Relaxed surfaces of GaAl7N8 (Cm)

Miller indices refer to the conventional cell with roughly a = 10.1 Å, b = 6.3 Å, c = 7.4 Å, beta = 132.8°. A slab's termination, or an adsorbate's site, needn't be the most stable one. Unless it was free, the lattice is the bulk crystal's, which may come from another functional.

A (001) slab (14 Al, 2 Ga and 16 N atoms), relaxed in r2SCAN with the first 16 atoms held:
32
Lattice="5.899 0 0 -2.6083 5.291 0 0 0 22.9341" pbc="T T F"
N 2.436 0.323 9.672
Al 0.821 1.325 9.672
N 4.078 2.963 9.672
Al 2.465 3.969 9.672
N 1.116 2.975 10.533
N 5.396 0.313 10.568
Al 3.778 1.319 10.564
Al -0.496 3.977 10.568
Al 5.895 0.003 12.369
N 3.306 1.613 12.366
Ga 1.649 2.643 12.366
N -0.993 4.286 12.37
N 0.287 1.621 13.289
Al -1.305 2.65 13.273
N 1.964 4.317 13.289
Al 0.337 5.29 13.273
N 3.216 1.669 7.036
N -0.954 4.262 7.008
Al 1.731 2.592 7.206
Ga -2.479 5.21 7.178
Al 2.925 0.035 7.798
Al 4.552 2.652 7.798
N 0.279 1.679 7.855
N 1.908 4.298 7.855
N 2.402 0.34 15.101
N 4.048 2.986 15.101
Al 0.779 1.346 15.156
Al 2.428 3.997 15.156
Al 3.867 1.264 15.726
Al -0.388 3.91 15.727
N 5.352 0.34 15.921
N 1.098 2.986 15.905

A (010) slab (28 Al, 4 Ga and 32 N atoms), relaxed in r2SCAN:
64
Lattice="7.3622 0 0 0.5471 7.3433 0 0 0 26.3988" pbc="T T F"
N 0.751 0.527 6.885
N 0.772 3.28 6.93
Al 6.954 1.939 7.035
Al 1.91 1.87 7.088
Al 0.862 4.394 8.369
Al 0.606 7.192 8.436
N 6.037 1.407 8.518
N 3.13 1.922 8.454
N 2.592 5.091 8.59
N 6.966 5.711 8.592
Ga 3.767 3.738 8.741
Al 4.437 0.658 8.769
N 1.091 0.184 10.027
N 0.687 3.232 10.04
Al 1.93 1.833 10.081
Al 6.348 2.474 10.066
N 5.043 3.838 10.125
Al 5.96 5.501 10.063
Al 2.887 6.12 10.079
N 4.625 6.883 10.141
N 6.02 1.433 11.617
N 3.033 2.015 11.613
Al 0.935 4.278 11.6
Ga 7.893 7.333 11.607
Al 4.324 0.613 11.691
Al 3.944 3.681 11.675
N 2.656 5.076 11.666
N 6.97 5.633 11.668
N 1.081 0.178 13.21
Al 1.968 1.837 13.184
Al 6.316 2.451 13.187
N 0.679 3.23 13.171
N 5.035 3.849 13.189
Al 5.923 5.508 13.215
Al 2.908 6.123 13.212
N 4.633 6.902 13.228
Al 7.352 0.009 14.724
N 6.064 1.404 14.733
N 3.016 1.962 14.731
Al 0.917 4.285 14.708
Al 4.343 0.607 14.799
Ga 3.938 3.661 14.792
N 2.612 5.104 14.782
N 6.987 5.687 14.785
N 1.089 0.166 16.274
Al 2.006 1.83 16.336
Al 6.295 2.448 16.32
N 0.671 3.211 16.257
Al 5.885 5.505 16.318
Al 2.941 6.146 16.333
N 5.045 3.855 16.372
N 4.642 6.904 16.359
Al 1.029 4.329 17.63
Ga 7.174 0.067 17.658
N 6 1.42 17.809
N 3.012 2.039 17.807
N 2.629 5.078 17.881
N 7.085 5.593 17.944
Al 4.27 0.723 18.03
Al 4.013 3.52 17.963
Al 5.864 5.541 19.311
Al 3.547 5.611 19.364
N 4.705 4.199 19.514
N 4.727 6.951 19.469
